Relaxed structures from a DFT study of an O vacancy holding one H in amorphous Ga2O3

They can include metastable forms and reference structures, such as a clean host or a free molecule. Learned potentials proposed many of the starting structures, and made any amorphous part.

A periodic cell (Ga72HO107, charge +1), relaxed in HSE06:
180
Lattice="12.8193 0 0 0 12.8193 0 0 0 12.8193" pbc="T T T"
Ga 8.327 9.371 0.134
O 12.117 9.599 0.139
O 10.583 2.307 0.331
Ga 11.398 3.933 0.265
O 3.844 7.833 0.299
O 2.926 12.524 0.29
O 8.037 3.826 0.481
Ga 1.695 4.304 0.496
Ga 1.669 0.975 0.608
Ga 6.402 1.695 0.589
O 1.759 9.796 0.689
O 8.187 11.126 0.733
O 5.741 12.813 0.694
O 10.535 12.257 0.86
O 0.654 7.276 1.147
Ga 4.916 6.514 1.231
Ga 3.152 10.934 1.224
O 2.07 2.639 1.258
O 8.795 8.065 1.258
O 0.151 0.282 1.429
Ga 11.561 6.865 1.398
Ga 11.261 1.122 1.591
O 6.622 5.575 1.621
O 11.193 5.104 1.693
O 5.923 8.048 1.88
Ga 0.316 9.128 1.887
Ga 7.541 7.119 2.056
O 1.396 4.853 2.243
O 4.8 10.695 2.172
Ga 9.136 12.018 2.151
O 6.534 2.354 2.259
Ga 7.494 3.964 2.291
O 12.16 2.792 2.447
O 11.561 8.206 2.605
Ga 5.591 12.357 2.592
O 3.971 6.154 2.811
O 9.906 0.814 2.932
O 4.347 0.959 2.866
Ga 1.211 2.933 2.92
Ga 2.021 6.496 2.865
O 12.464 10.538 2.907
O 2.351 11.476 2.924
Ga 0.571 12.149 3.037
O 1.71 8.331 3.133
O 7.383 12.274 3.068
Ga 5.426 9.297 3.163
Ga 10.979 3.988 3.341
O 9.067 4.101 3.264
O 1.66 1.115 3.466
O 9.517 10.794 3.52
Ga 5.172 2.446 3.572
O 7.95 6.752 3.815
Ga 10.974 9.596 3.776
O 6.385 4.154 3.886
O 3.763 3.644 4.138
O 7.03 9.522 4.073
Ga 3.183 12.796 4.054
Ga 4.847 5.174 4.178
O 4.219 8.799 4.449
Ga 2.342 9.275 4.536
Ga 7.9 11.129 4.476
O 12.508 0.053 4.558
H 1.227 5.154 4.581
Ga 8.934 5.387 4.619
O 10.797 5.481 4.639
O 1.849 5.898 4.622
O 4.878 12.056 4.574
Ga 9.767 1.306 4.714
O 1.156 3.246 4.818
O 10.977 2.736 4.851
Ga 8.155 8.262 4.863
O 9.967 8.348 4.894
Ga 0.865 1.361 5.237
O 5.736 2.031 5.291
O 1.735 10.733 5.345
O 11.605 10.116 5.536
O 8.417 2.196 5.643
Ga 2.738 3.747 5.711
Ga 5.828 0.276 5.75
O 2.494 0.579 5.798
Ga 6.857 3.496 5.772
Ga 11.83 6.528 5.875
Ga 11.718 11.903 5.889
O 7.437 12.244 5.884
O 5.322 5.097 5.976
O 10.067 12.716 5.953
O 7.96 5.033 6.113
O 2.472 8.287 6.218
Ga 4.321 8.545 6.302
O 8.572 10.025 6.338
Ga 1.457 6.739 6.419
O 7.305 7.754 6.423
Ga 11.512 3.23 6.516
Ga 10.357 9.24 6.626
O 12.774 1.892 6.833
O 12.32 4.81 6.847
O 5.429 9.904 6.838
O 2.49 5.147 6.936
Ga 6.511 6.165 6.946
Ga 1.477 10.792 7.111
O 3.306 2.779 7.208
O 10.717 7.482 7.262
Ga 8.752 11.792 7.264
O 0.084 12.047 7.343
O 4.949 0.24 7.43
Ga 7.148 9.336 7.446
Ga 3.204 0.94 7.453
Ga 8.665 2.159 7.473
O 4.921 7.298 7.476
O 7.056 3.027 7.708
O 10.225 3.079 7.869
O 10.369 10.617 8.005
O 3.059 11.228 7.995
Ga 5.141 11.324 7.985
O 8.795 0.523 8.32
O 0.868 6.782 8.312
O 7.148 11.108 8.369
Ga 0.058 1.102 8.477
Ga 3.226 4.206 8.468
Ga 0.294 5.048 8.502
O 0.541 9.844 8.484
O 6.677 5.762 8.788
O 1.922 0.867 8.887
Ga 11.927 11.044 8.943
Ga 10.732 6.926 9.002
Ga 6.543 3.925 9.211
Ga 4.226 7.349 9.155
O 2.825 8.53 9.209
O 7.358 8.73 9.197
O 11.574 0.07 9.257
O 1.554 4.013 9.31
O 11.477 5.235 9.387
Ga 0.858 8.24 9.406
O 4.749 3.376 9.498
O 3.583 5.706 9.597
Ga 3.105 10.267 9.592
O 12.366 2.554 9.675
Ga 10.763 3.526 9.69
O 4.926 10.526 9.663
Ga 9.905 0.532 9.796
O 9.207 6.798 9.97
O 11.79 8.106 9.965
Ga 7.216 7.09 10.091
Ga 6.784 10.299 10.122
O 9.628 2.226 10.375
Ga 2.292 0.174 10.607
O 5.314 7.656 10.591
O 2.008 11.193 10.735
O 4.104 0.59 10.822
Ga 0.986 2.997 10.806
O 7.437 3.787 10.763
O 12.121 10.904 10.871
Ga 4.377 2.416 11.047
O 6.588 11.913 11.088
O 9.492 12.151 11.081
Ga 3.593 5.195 11.334
O 1.241 8.48 11.256
O 2.868 3.447 11.513
O 1.231 1.279 11.591
O 10.197 4.36 11.632
Ga 9.415 6.032 11.642
Ga 11.241 8.538 11.664
O 7.592 6.325 11.823
O 6.861 9.291 11.832
O 9.755 9.623 11.797
Ga 0.796 10.213 11.872
Ga 4.915 12.116 12.002
Ga 8.987 2.752 12.062
Ga 5.069 8.812 12.073
Ga 10.764 11.207 12.17
Ga 7.995 12.323 12.156
O 0.214 3.931 12.255
Ga 6.695 4.641 12.265
O 4.234 10.434 12.327
O 5.498 2.849 12.377
O 2.256 5.827 12.405
O 5.008 5.44 12.466
O 10.835 6.938 12.492
O 8.005 1.248 12.628
Ga 2.003 7.662 12.723

A periodic cell (Ga72HO107, charge +1), relaxed in r2SCAN:
180
Lattice="12.8193 0 0 0 12.8193 0 0 0 12.8193" pbc="T T T"
Ga 8.36 9.322 0.136
O 10.58 2.238 0.225
Ga 11.383 3.87 0.23
O 3.819 7.9 0.238
O 12.093 9.669 0.158
O 2.953 12.576 0.327
O 8.15 3.857 0.462
Ga 1.686 1.042 0.61
Ga 6.408 1.726 0.584
Ga 1.552 4.439 0.64
O 5.775 0.015 0.68
O 1.774 9.792 0.678
O 8.212 11.094 0.742
O 10.556 12.217 0.922
O 0.536 7.325 1.026
Ga 4.848 6.561 1.146
Ga 3.166 10.949 1.194
O 2.031 2.741 1.273
Ga 11.507 6.864 1.324
O 8.83 8.051 1.316
O 0.161 0.288 1.389
O 6.637 5.57 1.501
Ga 11.243 1.108 1.565
O 11.053 5.105 1.575
O 5.937 8.036 1.789
Ga 0.316 9.08 1.878
O 4.88 10.72 2.013
Ga 7.543 7.093 2.064
Ga 7.559 3.969 2.218
Ga 9.144 11.976 2.182
O 6.6 2.363 2.271
O 12.098 2.811 2.361
O 1.233 4.911 2.391
O 11.526 8.172 2.588
Ga 5.616 12.378 2.568
O 3.874 6.139 2.662
O 4.418 1.052 2.913
Ga 1.121 2.943 2.939
O 12.496 10.522 2.888
O 2.385 11.422 2.933
O 9.896 0.795 2.951
Ga 5.487 9.328 3.047
Ga 0.589 12.153 3.004
O 7.396 12.183 3.09
Ga 2.008 6.412 3.181
O 1.601 8.249 3.205
O 9.041 4.078 3.329
Ga 10.946 4.06 3.298
O 1.665 1.088 3.401
O 9.539 10.685 3.509
Ga 5.253 2.574 3.608
Ga 11.02 9.553 3.732
O 6.433 4.308 3.787
O 7.885 6.649 3.831
Ga 3.201 0.021 3.991
Ga 4.945 5.438 4.054
O 7.078 9.372 4.066
H 11.467 5.446 4.168
O 4.175 9.028 4.245
O 3.973 3.837 4.272
Ga 2.36 9.391 4.437
O 12.506 0.081 4.524
Ga 7.932 10.988 4.482
O 4.866 11.963 4.463
Ga 9.847 1.28 4.741
Ga 8.179 5.02 4.75
O 11.001 2.764 4.796
O 1.204 3.174 4.812
O 1.955 5.863 4.924
O 10.089 8.043 4.938
Ga 8.2 8.089 4.926
Ga 0.899 1.349 5.257
O 5.767 1.884 5.288
O 5.26 6.693 5.314
O 1.543 10.712 5.302
O 11.584 10.063 5.479
Ga 2.676 4 5.607
Ga 5.833 0.078 5.679
O 2.506 0.491 5.761
Ga 10.862 6.33 5.756
Ga 11.789 11.857 5.841
O 8.536 2.121 5.855
O 9.537 5.167 5.944
O 7.494 12.169 5.855
O 10.123 12.661 5.943
Ga 4.561 8.359 5.988
Ga 6.874 2.928 6.249
O 6.907 4.729 6.198
O 2.672 8.424 6.197
O 8.658 9.919 6.244
Ga 11.513 3.367 6.432
Ga 2.123 6.736 6.544
O 12.287 5.03 6.599
O 7.553 7.609 6.598
Ga 10.424 9.223 6.649
O 5.582 9.813 6.656
O 12.772 1.973 6.823
O 3.106 5.229 7.007
Ga 6.285 6.282 7
O 3.27 2.793 7.116
Ga 1.518 10.753 7.082
O 4.955 0.129 7.347
O 10.909 7.516 7.262
Ga 8.815 11.728 7.256
O 0.114 12.044 7.313
Ga 3.244 0.971 7.38
Ga 7.232 9.269 7.452
O 4.951 7.442 7.645
Ga 8.932 2.047 7.703
Ga 5.093 11.159 7.845
O 10.399 3.099 7.912
O 10.406 10.586 7.996
O 3.095 11.13 7.975
O 7.227 2.704 8.06
O 0.998 6.838 8.066
Ga 0.301 5.136 8.287
O 7.228 11.047 8.306
O 8.984 0.37 8.394
O 0.554 9.814 8.426
Ga 0.098 1.153 8.456
Ga 3.302 4.127 8.511
O 1.968 0.874 8.842
O 6.623 5.731 8.84
Ga 11.983 11.035 8.916
Ga 10.743 6.885 8.967
O 1.516 4.05 9.132
O 7.445 8.723 9.232
O 11.72 0.05 9.327
Ga 6.622 3.928 9.294
O 11.585 5.247 9.301
Ga 4.22 7.346 9.278
Ga 0.882 8.226 9.349
O 2.811 8.516 9.343
O 4.829 3.32 9.439
Ga 3.156 10.268 9.643
O 4.992 10.442 9.569
Ga 10.862 3.547 9.739
O 3.556 5.692 9.666
O 12.412 2.524 9.753
Ga 10.054 0.473 9.902
O 9.205 6.674 9.866
O 11.828 8.059 9.88
Ga 7.221 7.085 10.086
Ga 6.839 10.315 10.092
O 9.624 2.206 10.272
Ga 2.292 0.207 10.582
O 5.371 7.66 10.647
O 1.98 11.22 10.7
O 4.126 0.574 10.79
Ga 1.044 3.067 10.783
O 12.086 10.773 10.829
O 7.494 3.816 10.858
Ga 4.424 2.394 11.012
O 6.622 11.934 11.053
O 9.557 12.131 11.172
O 1.136 8.457 11.258
O 2.886 3.417 11.351
Ga 3.572 5.164 11.384
O 10.252 4.337 11.524
O 1.266 1.317 11.593
Ga 9.463 6.024 11.582
Ga 11.329 8.569 11.587
O 7.661 6.39 11.827
O 6.882 9.351 11.848
O 9.766 9.565 11.775
Ga 0.804 10.225 11.862
Ga 8.95 2.754 11.958
Ga 4.951 12.139 11.98
Ga 5.103 8.861 12.075
O 0.22 3.991 12.244
O 4.198 10.471 12.202
Ga 10.79 11.128 12.249
Ga 8.007 12.309 12.179
Ga 6.755 4.752 12.346
O 5.476 2.875 12.388
O 5.024 5.471 12.423
O 10.853 6.963 12.393
O 2.289 5.819 12.507
O 7.992 1.261 12.585
Ga 1.977 7.679 12.726

A periodic cell (Ga72HO107, charge +1), relaxed in HSE06:
180
Lattice="12.8193 0 0 0 12.8193 0 0 0 12.8193" pbc="T T T"
Ga 8.352 9.348 0.127
O 12.104 9.668 0.139
O 10.568 2.255 0.236
Ga 11.37 3.881 0.222
O 3.824 7.886 0.226
O 2.915 12.575 0.309
O 8.138 3.86 0.454
Ga 1.666 1.046 0.608
Ga 6.4 1.731 0.581
O 5.753 0.029 0.679
Ga 1.537 4.438 0.65
O 1.778 9.791 0.678
O 8.213 11.117 0.727
O 10.557 12.223 0.914
O 0.53 7.335 1.012
Ga 4.848 6.559 1.154
Ga 3.159 10.966 1.191
O 2.008 2.741 1.274
Ga 11.513 6.866 1.324
O 8.796 8.077 1.306
O 0.147 0.311 1.406
O 6.644 5.587 1.498
Ga 11.232 1.12 1.567
O 11.067 5.109 1.571
O 5.914 8.036 1.815
Ga 0.324 9.078 1.874
O 4.865 10.728 2.031
Ga 7.529 7.114 2.068
Ga 7.556 3.982 2.21
Ga 9.148 11.975 2.175
O 6.592 2.382 2.26
O 12.086 2.817 2.378
O 1.232 4.908 2.398
O 11.525 8.178 2.58
Ga 5.613 12.382 2.566
O 3.876 6.124 2.668
O 4.426 1.059 2.92
Ga 1.105 2.939 2.945
O 12.502 10.52 2.876
O 2.378 11.462 2.916
O 9.898 0.788 2.953
Ga 0.588 12.156 3.001
Ga 5.474 9.337 3.062
O 7.396 12.181 3.079
Ga 2.018 6.389 3.198
O 1.602 8.22 3.211
O 9.038 4.093 3.317
Ga 10.941 4.067 3.304
O 1.663 1.103 3.41
O 9.535 10.68 3.497
Ga 5.262 2.577 3.612
Ga 11.025 9.561 3.72
O 6.435 4.317 3.777
O 7.891 6.666 3.826
Ga 3.201 0.029 3.982
Ga 4.949 5.435 4.061
O 7.075 9.379 4.073
H 11.478 5.436 4.168
O 3.99 3.834 4.294
O 4.174 9.028 4.266
O 12.52 0.07 4.53
Ga 2.354 9.326 4.472
Ga 7.93 10.992 4.468
O 4.87 11.979 4.459
Ga 9.851 1.278 4.74
Ga 8.178 5.036 4.733
O 10.989 2.765 4.805
O 1.212 3.169 4.819
O 1.963 5.845 4.938
Ga 8.203 8.098 4.929
O 10.091 8.037 4.951
Ga 0.906 1.344 5.258
O 5.788 1.888 5.286
O 5.269 6.689 5.315
O 1.54 10.664 5.301
O 11.572 10.066 5.466
Ga 2.683 3.982 5.617
Ga 5.837 0.083 5.676
O 2.505 0.48 5.759
Ga 10.848 6.336 5.782
Ga 11.784 11.854 5.84
O 7.49 12.156 5.849
O 8.54 2.11 5.855
O 9.529 5.172 5.93
O 10.121 12.655 5.932
Ga 4.57 8.34 5.998
Ga 6.891 2.935 6.242
O 6.91 4.731 6.182
O 2.683 8.383 6.2
O 8.662 9.916 6.253
Ga 11.522 3.358 6.433
O 12.274 5.028 6.612
Ga 2.122 6.708 6.559
O 7.551 7.615 6.596
Ga 10.425 9.227 6.644
O 5.576 9.794 6.679
O 12.776 1.964 6.825
O 3.098 5.207 7.02
Ga 6.302 6.278 7
O 3.258 2.779 7.129
Ga 1.512 10.755 7.074
Ga 8.815 11.726 7.25
O 4.949 0.119 7.336
O 10.903 7.524 7.277
O 0.111 12.028 7.304
Ga 3.239 0.958 7.378
Ga 7.235 9.271 7.454
O 4.95 7.41 7.646
Ga 8.935 2.046 7.697
Ga 5.096 11.157 7.843
O 10.403 3.091 7.91
O 10.419 10.589 7.987
O 3.095 11.119 7.954
O 7.238 2.717 8.051
O 0.994 6.831 8.073
Ga 0.292 5.135 8.297
O 7.225 11.046 8.304
O 8.993 0.371 8.385
O 0.563 9.816 8.434
Ga 0.111 1.164 8.465
Ga 3.295 4.116 8.523
O 1.972 0.852 8.848
O 6.641 5.726 8.836
Ga 11.991 11.041 8.912
Ga 10.751 6.898 8.983
O 1.51 4.055 9.141
O 7.434 8.725 9.231
O 11.725 0.058 9.308
Ga 6.623 3.924 9.291
O 11.573 5.249 9.299
Ga 4.219 7.332 9.278
O 2.818 8.509 9.323
O 4.832 3.316 9.436
Ga 0.889 8.226 9.35
Ga 3.146 10.262 9.613
O 4.981 10.466 9.573
Ga 10.861 3.546 9.734
O 3.564 5.681 9.681
O 12.415 2.532 9.752
Ga 10.064 0.479 9.888
O 9.212 6.703 9.876
O 11.843 8.054 9.906
Ga 7.218 7.087 10.08
Ga 6.826 10.312 10.086
O 9.635 2.207 10.276
Ga 2.301 0.198 10.601
O 5.369 7.667 10.639
O 2.001 11.21 10.7
O 4.13 0.574 10.802
Ga 1.042 3.068 10.791
O 12.106 10.799 10.828
O 7.488 3.81 10.855
Ga 4.427 2.392 11.008
O 6.637 11.928 11.053
O 1.174 8.458 11.25
O 9.577 12.15 11.168
O 2.889 3.411 11.341
Ga 3.569 5.156 11.399
O 10.245 4.345 11.519
O 1.265 1.32 11.587
Ga 9.455 6.027 11.579
Ga 11.313 8.57 11.6
O 7.654 6.378 11.808
O 6.875 9.352 11.843
O 9.772 9.588 11.781
Ga 0.816 10.213 11.852
Ga 8.941 2.758 11.953
Ga 4.972 12.132 11.97
Ga 5.096 8.862 12.068
O 0.213 3.989 12.249
O 4.216 10.478 12.224
Ga 10.808 11.141 12.241
Ga 8.027 12.323 12.162
Ga 6.75 4.75 12.338
O 5.478 2.874 12.377
O 5.021 5.465 12.434
O 10.826 6.974 12.407
O 2.286 5.809 12.518
O 7.979 1.268 12.574
Ga 1.981 7.673 12.725
